Relaxed point defects in NiLu2Sb2 (P-4m2)

Each is one defect in a periodic cell, named by the atoms that it adds and removes. Nearby atoms may have rearranged, and its site needn't be the most stable one. Unless it was free, the lattice is the bulk crystal's, which may come from another functional.

One interstitial H atom (HLu16Ni8Sb16), relaxed in r2SCAN with the lattice free:
41
Lattice="8.6522 0 6.2518 8.6522 0 -6.2519 0 8.6522 -6.2518" pbc="T T T"
Lu 8.669 6.654 -10.686
Sb 8.669 2.177 -7.702
Sb 4.389 6.514 -7.745
Sb 12.95 6.514 -7.745
Sb 8.669 6.438 -7.615
Ni 4.343 4.348 -6.251
Ni 12.996 4.348 -6.251
Ni 8.669 4.289 -6.186
Sb 6.51 4.302 -4.757
Sb 10.829 4.302 -4.757
Lu 4.319 2.186 -4.559
Lu 13.019 2.186 -4.559
Lu 4.367 6.509 -4.559
Lu 12.972 6.509 -4.559
Lu 8.669 6.483 -4.504
Lu 8.669 2.041 -4.434
H 8.669 0.022 -3.125
Lu 6.65 0.022 -1.816
Lu 10.689 0.022 -1.816
Lu 2.182 4.324 -1.691
Lu 15.157 4.324 -1.691
Lu 6.505 4.372 -1.691
Lu 10.834 4.372 -1.691
Sb 4.389 2.181 -1.493
Sb 12.95 2.181 -1.494
Sb 8.669 6.519 -1.45
Sb 8.669 2.257 -1.363
Ni 4.402 0.022 -0.064
Ni 12.937 0.022 -0.064
Ni 8.669 0.022 0.053
Ni 8.669 4.406 0.065
Sb 2.253 0.022 1.365
Sb 15.086 0.022 1.365
Sb 6.514 0.022 1.452
Sb 10.825 0.022 1.452
Sb 6.51 4.393 1.495
Sb 10.829 4.393 1.495
Lu 8.669 2.212 1.748
Lu 6.479 0.022 4.506
Lu 10.86 0.022 4.506
Ni 8.669 0.022 6.201
